Relaxed structures from a DFT study of a Si vacancy near the interface of pseudomorphic Si0.75Ge0.25 on Si(001)

They can include metastable forms and reference structures, such as a clean host or a free molecule. Learned potentials proposed many of the starting structures, and made any amorphous part.

A periodic cell (Ge60Si419, charge +2), relaxed in HSE06:
479
Lattice="12.174 12.174 0 -12.174 12.174 0 0 0 32.9198" pbc="T T T"
Si -0.61 1.855 0.69
Ge -1.831 5.472 0.716
Si 1.829 6.683 0.706
Si -6.704 7.925 0.706
Si 5.469 7.926 0.702
Ge -3.053 9.134 0.713
Ge 9.121 9.134 0.71
Ge 0.63 10.306 0.688
Si -7.903 11.564 0.713
Si 4.269 11.565 0.714
Si -4.256 12.77 0.686
Si 7.915 12.772 0.684
Si -0.608 14.027 0.69
Si -9.136 15.204 0.707
Si 3.039 15.203 0.71
Si -5.494 16.46 0.685
Si 6.68 16.46 0.689
Ge -1.829 17.647 0.711
Si 1.832 18.857 0.708
Ge 0.631 22.48 0.688
Si 6.108 6.109 2.049
Ge 0.014 0.025 2.084
Si -1.207 3.628 2.108
Si 2.404 4.848 2.056
Si -6.066 6.109 2.053
Si -2.423 7.309 2.121
Si 1.231 8.477 2.107
Si -7.316 9.739 2.086
Si 4.857 9.738 2.084
Si -3.7 10.978 2.091
Si 8.471 10.978 2.084
Ge 0.016 12.198 2.087
Si -8.514 13.388 2.076
Si 3.66 13.387 2.083
Ge -4.862 14.616 2.079
Ge 7.31 14.615 2.083
Si -1.202 15.805 2.103
Si 2.408 17.021 2.059
Si -2.419 19.482 2.116
Si 1.234 20.652 2.108
Ge 4.248 5.496 3.431
Si -4.262 6.709 3.438
Ge 4.25 17.668 3.438
Si -4.26 18.883 3.431
Si -3.012 3.022 3.483
Si 0.603 4.275 3.458
Si -0.592 7.893 3.477
Si -9.13 9.137 3.468
Si 3.04 9.135 3.463
Si -5.504 10.353 3.462
Si 6.67 10.352 3.457
Ge -1.861 11.565 3.504
Ge 10.306 11.569 3.494
Si -10.308 12.783 3.465
Si 1.865 12.782 3.472
Si -6.704 13.969 3.457
Si 5.47 13.966 3.464
Si -3.007 15.199 3.474
Si 0.605 16.447 3.458
Si -0.59 20.065 3.475
Si 3.608 7.318 4.835
Si -4.878 8.517 4.789
Si 7.299 8.515 4.782
Si -1.191 9.704 4.839
Si -9.703 10.978 4.825
Si 2.47 10.97 4.828
Si -6.086 12.179 4.839
Si 6.091 12.17 4.843
Ge -3.637 17.051 4.848
Si 3.613 19.492 4.841
Si -1.195 21.883 4.823
Ge 1.207 2.433 4.867
Ge -3.642 4.876 4.856
Si 0.002 6.076 4.855
Si -2.451 13.419 4.898
Si 9.717 13.409 4.903
Ge 1.209 14.608 4.875
Ge -7.306 15.799 4.871
Ge 4.871 15.796 4.879
Si 0.011 18.249 4.854
Si 1.82 6.682 6.22
Ge -6.692 7.881 6.207
Ge 5.482 7.879 6.194
Ge -3.038 9.078 6.204
Ge 0.634 10.362 6.24
Si -7.908 11.622 6.206
Si 4.264 11.613 6.204
Si -4.286 12.815 6.223
Si 7.883 12.802 6.237
Si -1.785 17.633 6.247
Si 1.826 18.851 6.225
Ge -3.035 21.251 6.195
Ge 0.623 22.541 6.221
Si -0.641 1.825 6.272
Si 3.029 3.049 6.281
Si -1.791 5.464 6.253
Si -0.641 13.996 6.281
Si 3.032 15.218 6.289
Si -5.465 16.426 6.254
Si 6.708 16.421 6.269
Si 0.001 0.028 7.641
Si -1.219 3.65 7.639
Si 2.416 4.876 7.613
Si -2.454 7.247 7.62
Si 1.222 8.482 7.602
Ge -7.292 9.788 7.599
Ge 4.89 9.774 7.602
Ge -3.634 10.979 7.616
Ge 8.541 10.954 7.63
Si -8.521 13.409 7.626
Si 3.66 13.392 7.625
Si -4.871 14.621 7.619
Si 7.305 14.606 7.627
Si -1.214 15.83 7.647
Si 2.433 17.047 7.625
Si -6.093 18.223 7.615
Si 6.081 18.222 7.63
Si -2.437 19.422 7.605
Si 1.214 20.67 7.578
Si 0.003 12.2 7.654
Si -4.262 18.826 8.949
Si 0.61 4.268 9
Si 4.254 5.443 8.966
Si -4.27 6.649 8.978
Ge -0.623 7.921 9.006
Ge 3.034 9.132 9.025
Si 6.7 10.335 9.025
Si -5.463 10.357 9.002
Si -1.801 11.579 9.029
Si 10.38 11.577 9.026
Si -10.342 12.802 8.991
Si 1.843 12.795 8.996
Si -6.685 14.031 8.985
Si 5.478 14.021 8.985
Si -3.056 15.198 8.999
Si 9.126 15.205 9
Si 0.621 16.431 9.004
Si 4.264 17.609 8.993
Ge -0.613 20.086 8.999
Ge 3.007 21.313 9.001
Si 1.247 2.453 10.352
Si -3.689 4.844 10.356
Si 0.02 6.077 10.38
Ge -4.862 8.506 10.381
Ge 7.322 8.454 10.41
Si -1.226 9.768 10.417
Si -9.801 10.983 10.372
Si 2.382 10.971 10.387
Ge -6.064 12.206 10.382
Ge 6.126 12.19 10.388
Si -2.445 13.396 10.376
Si 9.734 13.388 10.368
Si 1.262 14.618 10.363
Si -7.331 15.844 10.382
Si 4.872 15.81 10.388
Si -3.684 17.05 10.35
Si 0.038 18.247 10.378
Ge 3.661 19.437 10.409
Si -1.211 21.936 10.403
Ge 3.697 7.223 10.452
Ge -0.582 1.799 11.747
Ge -1.859 5.524 11.737
Ge -0.578 13.967 11.747
Si -5.497 16.463 11.707
Ge -1.841 17.675 11.73
Si 3.039 3.042 11.756
Si 1.798 6.684 11.79
Si -6.677 7.87 11.799
Si -3.048 9.186 11.781
Si 9.144 9.178 11.772
Si 0.603 10.343 11.775
Ge 4.242 11.527 11.764
Ge -7.96 11.573 11.764
Si -4.241 12.845 11.781
Si 7.959 12.808 11.793
Si 3.058 15.2 11.762
Si 6.69 16.432 11.757
Si 1.815 18.83 11.795
Si 0.607 22.512 11.771
Si 5.57 7.704 11.882
Si 2.458 4.873 13.115
Si -2.488 7.356 13.143
Si 1.232 8.527 13.129
Si -8.57 13.41 13.148
Si 7.333 14.634 13.128
Si -4.878 14.698 13.146
Si -2.498 19.511 13.103
Si 1.226 20.684 13.115
Ge -1.205 3.673 13.171
Ge 4.912 9.623 13.204
Ge -7.306 9.706 13.185
Si -3.662 11.004 13.16
Si 8.533 10.977 13.156
Si 0.009 12.133 13.169
Si 3.627 13.38 13.159
Ge -1.212 15.831 13.177
Si 2.457 17.018 13.151
Si 6.095 18.235 13.161
Si 0.01 24.306 13.162
Si -3.071 3.083 14.544
Si 0.661 4.267 14.543
Si -4.273 6.708 14.53
Ge -0.63 7.956 14.513
Si -1.827 11.562 14.519
Si 10.354 11.562 14.519
Si -10.35 12.741 14.519
Si 1.829 12.744 14.522
Ge -6.706 13.997 14.523
Ge 5.485 14.009 14.53
Si -3.077 15.251 14.535
Si 0.655 16.425 14.524
Si 4.264 17.649 14.529
Ge -0.634 20.112 14.528
Si 4.172 5.466 14.598
Si 3.01 9.114 14.552
Si -5.452 10.36 14.553
Si 6.735 10.373 14.553
Si -4.234 18.924 14.556
Si 3.002 21.271 14.556
Ge 1.233 2.414 15.917
Si -3.662 4.896 15.909
Ge 0.015 6.085 15.93
Si 3.667 7.33 15.917
Si -4.865 8.527 15.905
Si 7.282 8.545 15.908
Si -1.236 9.78 15.928
Si -9.749 10.937 15.901
Si 2.432 10.949 15.909
Si -6.092 12.15 15.928
Si 6.081 12.161 15.93
Ge -2.463 13.396 15.915
Ge 9.719 13.401 15.911
Ge 1.233 14.588 15.923
Si -7.272 15.853 15.916
Si 4.873 15.858 15.925
Si -3.7 17.057 15.886
Ge 0.016 18.236 15.928
Si 3.653 19.464 15.906
Si -1.238 21.95 15.922
Si -0.619 1.832 17.319
Si 3.066 3.067 17.298
Si -1.853 5.469 17.299
Si 1.854 6.694 17.315
Si -6.696 7.92 17.264
Si 5.481 7.925 17.293
Si -3.051 9.134 17.28
Si 0.603 10.362 17.276
Si -7.928 11.555 17.27
Si 4.251 11.559 17.277
Si -4.3 12.771 17.309
Si 7.88 12.773 17.306
Si -0.62 14.004 17.314
Si 3.078 15.228 17.303
Si -5.478 16.455 17.3
Si 6.698 16.452 17.28
Si -1.861 17.655 17.284
Si 1.862 18.876 17.311
Si -3.038 21.299 17.283
Si 0.603 22.53 17.278
Si -6.089 6.1 18.64
Si -2.437 7.311 18.645
Si 1.226 8.542 18.644
Si -7.31 9.737 18.637
Si -8.506 13.391 18.636
Si 3.66 13.39 18.648
Si 7.296 14.619 18.645
Si -2.443 19.479 18.648
Si 1.217 20.705 18.643
Si -1.225 3.658 18.662
Si 2.45 4.874 18.668
Si 6.085 6.101 18.657
Si 4.863 9.749 18.652
Si -3.663 10.949 18.655
Si 8.505 10.95 18.65
Si -0.004 12.175 18.657
Si 12.172 12.173 18.652
Si -4.878 14.612 18.652
Si -1.243 15.829 18.652
Si 2.441 17.042 18.662
Si 0.606 4.266 20.014
Si 4.268 5.486 20.027
Si -4.264 6.703 20.006
Si -0.605 7.912 20
Si -9.132 9.137 20.006
Si 3.042 9.14 20.016
Si -5.489 10.344 20.01
Si 6.689 10.346 20.017
Si -1.832 11.561 20.009
Si 10.343 11.558 20.006
Si -10.345 12.793 20
Si 1.827 12.79 20.006
Si -6.698 14.002 20.015
Si 5.479 14.003 20.013
Si -3.055 15.215 20.018
Si 9.121 15.216 20.013
Si 0.599 16.445 20.003
Si 4.267 17.659 20.013
Si -4.263 18.877 20.018
Si -0.607 20.088 20.003
Si 1.217 2.438 21.367
Si -3.657 4.874 21.366
Si 0.002 6.094 21.37
Si 3.649 7.314 21.377
Si -4.874 8.522 21.371
Si 7.3 8.525 21.379
Si -1.217 9.738 21.366
Si -9.736 10.965 21.363
Si 2.434 10.967 21.373
Si -6.087 12.172 21.37
Si 6.088 12.178 21.373
Si -2.439 13.387 21.372
Si 9.733 13.387 21.366
Si 1.209 14.615 21.363
Si -7.304 15.827 21.377
Si 4.869 15.83 21.371
Si -3.657 17.045 21.373
Si -0.003 18.265 21.369
Si 3.65 19.484 21.368
Si -1.221 21.911 21.367
Si -0.612 1.825 22.724
Si 3.04 3.047 22.732
Si -1.829 5.48 22.725
Si 1.824 6.701 22.734
Si -6.699 7.915 22.731
Si 5.475 7.916 22.738
Si -3.044 9.129 22.728
Si 9.13 9.132 22.733
Si 0.606 10.351 22.729
Si -7.914 11.57 22.73
Si 4.26 11.571 22.731
Si -4.263 12.779 22.732
Si 7.913 12.781 22.733
Si -0.612 14.002 22.728
Si 3.037 15.225 22.724
Si -5.479 16.435 22.737
Si 6.695 16.436 22.731
Si -1.828 17.654 22.729
Si 1.824 18.875 22.728
Si 0.608 22.527 22.722
Si -0.002 0.002 24.087
Si -1.22 3.653 24.085
Si 2.431 4.873 24.091
Si -6.09 6.088 24.089
Si 6.084 6.088 24.094
Si -2.436 7.304 24.088
Si 1.215 8.527 24.091
Si -7.306 9.742 24.088
Si 4.868 9.745 24.092
Si -3.651 10.955 24.091
Si 8.522 10.957 24.094
Si -0.003 12.177 24.089
Si -8.524 13.394 24.089
Si 3.647 13.399 24.086
Si -4.87 14.606 24.091
Si 7.304 14.609 24.089
Si -1.22 15.827 24.089
Si 2.431 17.048 24.087
Si -2.436 19.478 24.091
Si 1.216 20.701 24.086
Si -3.044 3.043 25.448
Si 0.605 4.263 25.449
Si -4.261 6.694 25.448
Si -0.612 7.914 25.45
Si -9.132 9.134 25.447
Si 3.041 9.135 25.449
Si -5.48 10.347 25.449
Si -10.351 12.786 25.448
Si 1.823 12.787 25.448
Si -6.698 14 25.449
Si 5.475 14.002 25.446
Si 0.607 16.438 25.448
Si 4.258 17.653 25.447
Si -0.61 20.09 25.449
Si 4.258 5.479 25.451
Si 6.694 10.349 25.452
Si -1.827 11.567 25.452
Si 10.348 11.568 25.452
Si -3.044 15.216 25.45
Si -4.261 18.869 25.451
Si 1.216 2.438 26.809
Si -3.656 4.867 26.809
Si -0.004 6.088 26.81
Si 3.65 7.307 26.806
Si -4.869 8.52 26.807
Si 7.305 8.522 26.809
Si -1.219 9.74 26.811
Si -9.74 10.96 26.807
Si 2.434 10.962 26.808
Si -6.09 12.173 26.808
Si 6.083 12.176 26.808
Si -2.435 13.393 26.814
Si 9.739 13.394 26.813
Si 1.216 14.613 26.809
Si -7.306 15.825 26.808
Si 4.868 15.827 26.806
Si -3.655 17.04 26.811
Si -0.002 18.263 26.81
Si 3.65 19.48 26.804
Si -1.217 21.915 26.81
Si -0.608 1.83 28.172
Si 3.044 3.045 28.169
Si -1.831 5.474 28.169
Si 1.825 6.698 28.167
Si -6.696 7.909 28.162
Si 5.478 7.91 28.163
Si -3.045 9.132 28.17
Si 9.13 9.133 28.17
Si 0.61 10.35 28.167
Si -7.916 11.566 28.17
Si 4.258 11.568 28.17
Si -4.266 12.782 28.169
Si 7.908 12.784 28.168
Si -0.607 14.004 28.172
Si 3.045 15.22 28.168
Si -5.482 16.431 28.17
Si 6.691 16.432 28.169
Si -1.829 17.649 28.169
Si 1.827 18.873 28.167
Si 0.611 22.524 28.167
Si -1.219 3.654 29.537
Si 2.436 4.873 29.526
Si 6.078 6.084 29.526
Si -2.442 7.301 29.524
Si 1.22 8.525 29.528
Si -7.302 9.734 29.52
Si 4.872 9.736 29.52
Si -3.654 10.959 29.531
Si 8.52 10.961 29.53
Si -12.169 12.176 29.526
Si 0.005 12.176 29.527
Si -8.522 13.395 29.532
Si 3.652 13.396 29.532
Si -4.876 14.605 29.532
Si 7.298 14.606 29.532
Si -1.217 15.828 29.537
Si 2.437 17.048 29.526
Si 6.078 18.258 29.526
Si -2.44 19.475 29.524
Si 1.222 20.699 29.527
Si 0.616 4.265 30.89
Si 4.255 5.479 30.896
Si -4.273 6.696 30.882
Si -0.611 7.907 30.876
Si -9.119 9.124 30.887
Si 3.054 9.125 30.886
Si -5.484 10.348 30.886
Si 6.69 10.35 30.886
Si -1.823 11.573 30.883
Si 10.351 11.574 30.883
Si -10.346 12.783 30.892
Si 1.829 12.783 30.892
Si -6.699 14 30.901
Si 5.474 14.001 30.9
Si -3.049 15.212 30.891
Si 9.124 15.213 30.891
Si 0.618 16.438 30.89
Si 4.256 17.653 30.898
Si -4.272 18.87 30.88
Si -0.609 20.081 30.875
Si -3.68 4.865 32.236
Si 0.018 6.096 32.244
Si -4.9 8.514 32.24
Si 7.274 8.515 32.238
Si -1.222 9.735 32.217
Si -9.698 10.96 32.237
Si 2.475 10.96 32.237
Si -3.679 17.04 32.234
Si 0.022 18.272 32.243
Si -1.22 21.909 32.216
Si 1.22 2.437 32.251
Si 3.649 7.304 32.264
Si -6.086 12.169 32.257
Si 6.085 12.171 32.256
Si -2.43 13.391 32.257
Si 9.743 13.392 32.257
Si 1.222 14.611 32.253
Si -7.318 15.827 32.261
Si 4.857 15.827 32.263
Si 3.651 19.478 32.265

A periodic cell (Ge60Si419, charge +1, net moment 1 μB), relaxed in HSE06:
479
Lattice="12.174 12.174 0 -12.174 12.174 0 0 0 32.9198" pbc="T T T"
Si -0.61 1.857 0.688
Ge -1.832 5.474 0.716
Si 1.829 6.684 0.705
Si -6.704 7.926 0.707
Si 5.469 7.927 0.703
Ge -3.055 9.136 0.714
Ge 9.122 9.135 0.71
Ge 0.63 10.308 0.688
Si -7.902 11.564 0.713
Si 4.27 11.566 0.714
Si -4.255 12.77 0.687
Si 7.915 12.774 0.683
Si -0.607 14.027 0.691
Si -9.136 15.205 0.707
Si 3.042 15.202 0.71
Si -5.493 16.461 0.686
Si 6.681 16.461 0.69
Ge -1.827 17.647 0.711
Si 1.834 18.857 0.708
Ge 0.632 22.48 0.686
Si 6.108 6.11 2.049
Ge 0.016 0.026 2.079
Si -1.207 3.629 2.107
Si 2.404 4.849 2.055
Si -6.065 6.11 2.054
Si -2.425 7.31 2.121
Si 1.23 8.478 2.106
Si -7.314 9.74 2.088
Si 4.856 9.739 2.084
Si -3.699 10.979 2.094
Si 8.472 10.98 2.083
Ge 0.016 12.198 2.089
Si -8.513 13.389 2.075
Si 3.661 13.387 2.084
Ge -4.86 14.616 2.08
Ge 7.311 14.616 2.083
Si -1.199 15.805 2.103
Si 2.413 17.021 2.058
Si -2.417 19.484 2.115
Si 1.238 20.654 2.108
Ge 4.248 5.497 3.431
Si -4.263 6.71 3.441
Ge 4.253 17.67 3.441
Si -4.258 18.884 3.429
Si -3.012 3.024 3.484
Si 0.602 4.275 3.457
Si -0.594 7.896 3.475
Si -9.128 9.14 3.471
Si 3.039 9.138 3.463
Si -5.503 10.354 3.465
Si 6.671 10.354 3.456
Ge -1.861 11.566 3.507
Ge 10.309 11.573 3.49
Si -10.307 12.782 3.461
Si 1.866 12.783 3.474
Si -6.703 13.969 3.456
Si 5.472 13.967 3.466
Si -3.003 15.199 3.474
Si 0.612 16.445 3.455
Si -0.586 20.068 3.472
Si 3.608 7.32 4.832
Si -4.876 8.518 4.793
Si 7.3 8.517 4.778
Si -1.19 9.705 4.842
Si -9.698 10.982 4.828
Si 2.469 10.971 4.83
Si -6.084 12.181 4.841
Si 6.092 12.171 4.843
Ge -3.633 17.051 4.845
Si 0.02 18.249 4.846
Si 3.618 19.495 4.844
Si -1.188 21.89 4.816
Ge 1.205 2.43 4.861
Ge -3.643 4.876 4.859
Si -0.003 6.078 4.85
Si -2.448 13.419 4.902
Si 9.717 13.41 4.903
Ge 1.21 14.608 4.877
Ge -7.306 15.798 4.869
Ge 4.872 15.797 4.882
Si 1.814 6.686 6.213
Ge -6.689 7.886 6.214
Ge 5.483 7.881 6.19
Ge -3.036 9.081 6.209
Ge 0.633 10.362 6.247
Si -7.907 11.631 6.212
Si 4.265 11.611 6.205
Si -4.285 12.819 6.225
Si 7.885 12.8 6.238
Si -5.463 16.427 6.249
Si -1.772 17.63 6.235
Si 1.83 18.853 6.225
Ge -3.027 21.259 6.183
Ge 0.627 22.546 6.222
Si -0.641 1.825 6.273
Si 3.026 3.045 6.273
Si -1.791 5.465 6.255
Si -0.638 13.999 6.287
Si 3.034 15.217 6.292
Si 6.708 16.42 6.275
Si 0.004 0.031 7.645
Si -1.22 3.65 7.64
Si 2.403 4.872 7.592
Si -2.45 7.248 7.625
Si 1.226 8.481 7.606
Ge -7.285 9.797 7.606
Ge 4.889 9.773 7.598
Ge -3.631 10.983 7.618
Ge 8.541 10.95 7.63
Si -8.514 13.42 7.633
Si 3.66 13.39 7.626
Si -4.871 14.623 7.617
Si 7.303 14.602 7.631
Si -1.217 15.832 7.649
Si 2.434 17.048 7.626
Si -6.091 18.224 7.607
Si 6.083 18.224 7.635
Si -2.418 19.427 7.577
Si 1.22 20.674 7.578
Si 0.004 12.201 7.662
Si 4.237 5.434 8.935
Si -4.232 18.831 8.91
Si 0.609 4.27 8.999
Si -4.268 6.655 8.983
Ge -0.62 7.922 9.013
Ge 3.044 9.115 9.03
Si 6.706 10.316 9.024
Si -5.459 10.376 9.012
Si -1.805 11.59 9.039
Si 10.381 11.576 9.026
Si -10.338 12.811 8.995
Si 1.849 12.785 9.004
Si 5.479 14.007 8.992
Si -6.687 14.063 8.995
Si -3.063 15.219 9.003
Si 9.125 15.205 9.002
Si 0.623 16.429 9.004
Si 4.265 17.607 8.997
Ge -0.608 20.087 8.994
Ge 3.012 21.319 9.003
Si -3.716 17.061 10.335
Si 1.258 2.464 10.36
Si -3.686 4.847 10.359
Si 0.031 6.079 10.387
Ge 3.711 7.205 10.434
Ge 7.315 8.425 10.385
Ge -4.86 8.517 10.382
Si -1.225 9.775 10.42
Si -9.797 10.989 10.375
Si 2.395 10.956 10.389
Ge -6.06 12.233 10.385
Ge 6.124 12.168 10.389
Si -2.458 13.413 10.377
Si 9.736 13.387 10.371
Si 1.264 14.613 10.363
Si 4.873 15.802 10.388
Si -7.311 15.881 10.382
Si 0.036 18.246 10.377
Ge 3.663 19.438 10.41
Si -1.212 21.933 10.403
Ge -0.58 1.808 11.748
Ge -1.857 5.535 11.74
Ge -0.583 13.969 11.745
Si -5.602 16.827 11.738
Ge -1.855 17.669 11.711
Si 3.053 3.074 11.757
Si 1.821 6.669 11.794
Si 5.681 7.386 11.838
Si -6.675 7.875 11.799
Si -3.057 9.222 11.786
Si 9.133 9.169 11.758
Si 0.61 10.336 11.775
Ge 4.277 11.419 11.782
Ge -7.956 11.592 11.765
Si 7.958 12.798 11.79
Si -4.273 12.954 11.799
Si 3.068 15.165 11.764
Si 6.691 16.428 11.756
Si 1.818 18.818 11.794
Si 0.609 22.512 11.769
Si -2.491 7.378 13.14
Si 1.243 8.516 13.126
Si -3.681 11.065 13.147
Si 3.644 13.319 13.146
Si -8.566 13.433 13.146
Si 7.33 14.626 13.127
Si -4.939 14.88 13.101
Si 2.463 16.998 13.146
Si -2.493 19.507 13.092
Si 1.23 20.679 13.113
Ge -1.208 3.68 13.178
Si 2.481 4.881 13.154
Ge 4.971 9.432 13.167
Ge -7.306 9.718 13.182
Si 8.535 10.964 13.151
Si 0.009 12.131 13.164
Ge -1.219 15.838 13.173
Si 6.096 18.236 13.159
Si 0.013 24.309 13.161
Si -3.076 3.082 14.54
Si 0.667 4.271 14.535
Si -4.272 6.714 14.527
Ge -0.624 7.955 14.51
Si 3.038 9.069 14.545
Si 6.733 10.333 14.532
Si -5.453 10.38 14.548
Si -1.834 11.571 14.512
Si 10.354 11.56 14.514
Si 1.835 12.728 14.515
Si -10.346 12.753 14.517
Ge 5.482 13.991 14.523
Ge -6.702 14.051 14.514
Si -3.102 15.274 14.515
Si 0.654 16.419 14.517
Si 4.265 17.643 14.525
Ge -0.63 20.111 14.533
Si 4.252 5.495 14.591
Si 3.004 21.274 14.555
Si -4.119 18.951 14.669
Ge 1.231 2.42 15.922
Si -3.664 4.897 15.905
Ge 0.015 6.081 15.933
Si 3.642 7.297 15.943
Si -4.865 8.538 15.896
Si 7.288 8.558 15.947
Si -1.238 9.783 15.918
Si -9.747 10.945 15.897
Si 2.447 10.924 15.888
Si 6.076 12.133 15.91
Si -6.094 12.181 15.908
Ge -2.477 13.412 15.896
Ge 9.717 13.398 15.909
Ge 1.235 14.579 15.913
Si 4.872 15.847 15.917
Si -7.307 15.866 15.94
Si -3.679 17.041 15.931
Ge 0.021 18.23 15.929
Si 3.655 19.463 15.901
Si -1.237 21.952 15.924
Si -0.62 1.831 17.317
Si -1.854 5.468 17.296
Si 1.844 6.699 17.336
Si -6.693 7.924 17.257
Si 5.466 7.918 17.3
Si -3.049 9.135 17.275
Si 0.609 10.354 17.262
Si 4.25 11.549 17.27
Si -7.924 11.569 17.261
Si -4.303 12.777 17.302
Si 7.873 12.759 17.293
Si -0.626 14.005 17.3
Si -9.11 15.233 17.317
Si 3.076 15.224 17.298
Si 6.695 16.448 17.273
Si -5.493 16.45 17.309
Si -1.841 17.652 17.309
Si 1.866 18.876 17.31
Si -3.024 21.306 17.306
Si 0.607 22.534 17.277
Si -6.09 6.099 18.633
Si -2.44 7.31 18.641
Si -7.309 9.744 18.627
Si -3.664 10.952 18.647
Si -0.004 12.172 18.639
Si -8.517 13.386 18.647
Si 3.659 13.383 18.64
Si 7.291 14.61 18.635
Si 1.219 20.706 18.641
Si -1.231 3.656 18.662
Si 2.436 4.869 18.678
Si 6.084 6.1 18.666
Si 1.21 8.541 18.653
Si 4.859 9.745 18.656
Si 8.505 10.956 18.662
Si 12.169 12.174 18.654
Si -4.88 14.612 18.656
Si -1.233 15.82 18.663
Si 2.443 17.039 18.659
Si -2.436 19.479 18.662
Si 0.598 4.263 20.02
Si 4.261 5.483 20.029
Si -4.267 6.702 20.002
Si -0.616 7.916 20.006
Si -9.129 9.141 20.002
Si 3.034 9.139 20.016
Si -5.489 10.345 20.004
Si 6.685 10.346 20.021
Si -1.831 11.561 20.001
Si 10.344 11.561 20.012
Si -10.349 12.786 20.008
Si 1.823 12.787 19.998
Si -6.701 13.999 20.017
Si 5.477 13.999 20.007
Si -3.055 15.212 20.02
Si 9.115 15.211 20.008
Si 0.606 16.442 20.008
Si 4.268 17.659 20.009
Si -4.264 18.876 20.023
Si -0.6 20.09 20.011
Si 1.212 2.435 21.371
Si -3.662 4.871 21.362
Si -0.006 6.093 21.372
Si 3.645 7.313 21.377
Si -4.877 8.523 21.367
Si 7.299 8.525 21.382
Si -1.225 9.74 21.368
Si -9.739 10.96 21.368
Si 2.43 10.967 21.37
Si -6.088 12.171 21.37
Si 6.085 12.179 21.373
Si -2.437 13.383 21.37
Si 9.731 13.39 21.37
Si 1.213 14.609 21.363
Si -7.306 15.826 21.379
Si 4.869 15.828 21.366
Si -3.656 17.043 21.376
Si 0.001 18.263 21.372
Si 3.65 19.485 21.364
Si -1.221 21.912 21.372
Si -0.614 1.825 22.729
Si 3.037 3.046 22.733
Si -1.834 5.479 22.725
Si 1.819 6.7 22.734
Si -6.7 7.915 22.729
Si 5.472 7.915 22.738
Si -3.05 9.131 22.729
Si 9.129 9.131 22.736
Si 0.602 10.352 22.727
Si -7.915 11.568 22.73
Si 4.256 11.572 22.73
Si -4.262 12.777 22.731
Si 7.91 12.78 22.734
Si -0.611 13.999 22.727
Si 3.039 15.222 22.724
Si -5.48 16.434 22.737
Si 6.693 16.435 22.729
Si -1.827 17.653 22.731
Si 1.827 18.875 22.728
Si 0.608 22.524 22.729
Si -1.222 3.654 24.087
Si 2.429 4.872 24.091
Si 6.083 6.087 24.094
Si -2.44 7.304 24.087
Si 1.212 8.527 24.09
Si -7.307 9.741 24.089
Si 4.866 9.745 24.091
Si -3.655 10.955 24.093
Si 8.52 10.957 24.096
Si -0.004 12.176 24.09
Si 12.17 12.175 24.09
Si -8.525 13.393 24.09
Si 3.648 13.397 24.088
Si -4.869 14.605 24.09
Si 7.303 14.609 24.089
Si -1.219 15.825 24.089
Si 2.433 17.046 24.086
Si 6.083 18.262 24.087
Si -2.436 19.477 24.092
Si 1.215 20.698 24.089
Si 0.604 4.263 25.449
Si -4.264 6.694 25.448
Si -0.614 7.914 25.448
Si -9.133 9.133 25.448
Si 3.039 9.135 25.449
Si -10.351 12.786 25.449
Si 1.823 12.787 25.449
Si -6.698 13.999 25.448
Si 5.475 14.002 25.447
Si -3.044 15.215 25.45
Si 9.128 15.217 25.45
Si 0.607 16.437 25.448
Si 4.259 17.652 25.447
Si 4.256 5.478 25.45
Si -5.482 10.347 25.451
Si 6.692 10.348 25.452
Si -1.829 11.567 25.452
Si 10.347 11.567 25.454
Si -4.262 18.868 25.452
Si -0.61 20.088 25.451
Si 1.215 2.439 26.81
Si -3.657 4.867 26.809
Si -0.005 6.089 26.81
Si 3.649 7.307 26.805
Si -4.87 8.52 26.808
Si 7.304 8.521 26.809
Si -1.22 9.74 26.811
Si -9.741 10.96 26.808
Si 2.433 10.961 26.808
Si -6.091 12.173 26.809
Si 6.083 12.175 26.809
Si -2.436 13.392 26.814
Si 9.738 13.394 26.814
Si 1.216 14.613 26.81
Si -7.306 15.825 26.807
Si 4.868 15.827 26.807
Si -3.656 17.039 26.81
Si -0.002 18.261 26.811
Si 3.65 19.479 26.804
Si -1.218 21.914 26.812
Si -0.608 1.831 28.173
Si 3.044 3.046 28.169
Si -1.831 5.475 28.169
Si 1.825 6.699 28.167
Si -6.697 7.909 28.163
Si 5.477 7.91 28.163
Si -3.046 9.132 28.17
Si 9.129 9.132 28.171
Si 0.609 10.349 28.167
Si -7.917 11.567 28.171
Si 4.258 11.568 28.171
Si -4.266 12.782 28.169
Si 7.908 12.783 28.169
Si -0.608 14.004 28.173
Si 3.045 15.22 28.169
Si -5.483 16.431 28.17
Si 6.691 16.432 28.17
Si -1.83 17.647 28.169
Si 1.827 18.872 28.167
Si 0.61 22.523 28.168
Si -1.219 3.655 29.537
Si 2.436 4.874 29.526
Si 6.078 6.084 29.526
Si -2.442 7.301 29.525
Si 1.22 8.525 29.528
Si -7.302 9.735 29.52
Si 4.872 9.736 29.521
Si -3.654 10.959 29.531
Si 8.52 10.96 29.531
Si -12.169 12.176 29.527
Si 0.005 12.176 29.527
Si -8.522 13.395 29.532
Si 3.652 13.396 29.532
Si -4.876 14.605 29.533
Si 7.298 14.606 29.532
Si -1.217 15.827 29.538
Si 2.438 17.047 29.527
Si 6.078 18.258 29.527
Si -2.441 19.474 29.524
Si 1.222 20.699 29.527
Si 0.616 4.266 30.889
Si 4.255 5.48 30.896
Si -4.273 6.696 30.883
Si -0.612 7.908 30.876
Si -9.119 9.124 30.887
Si 3.054 9.126 30.887
Si -5.484 10.349 30.886
Si 6.69 10.35 30.886
Si -1.823 11.573 30.883
Si 10.352 11.574 30.883
Si -10.346 12.784 30.892
Si 1.829 12.783 30.892
Si -6.699 14 30.901
Si 5.475 14.001 30.9
Si -3.049 15.212 30.892
Si 9.124 15.214 30.891
Si 0.618 16.438 30.891
Si 4.257 17.653 30.898
Si -4.272 18.87 30.881
Si -0.609 20.08 30.874
Si 1.22 2.439 32.25
Si -3.68 4.866 32.236
Si 0.018 6.097 32.244
Si -4.901 8.516 32.24
Si 7.274 8.515 32.238
Si -1.222 9.735 32.218
Si -9.697 10.96 32.236
Si 2.475 10.961 32.237
Si -3.678 17.04 32.234
Si 0.023 18.272 32.243
Si -1.219 21.909 32.215
Si 3.649 7.304 32.264
Si -6.085 12.169 32.258
Si 6.086 12.171 32.256
Si -2.429 13.391 32.258
Si 9.743 13.393 32.256
Si 1.223 14.611 32.254
Si -7.317 15.827 32.261
Si 4.858 15.826 32.263
Si 3.652 19.478 32.265
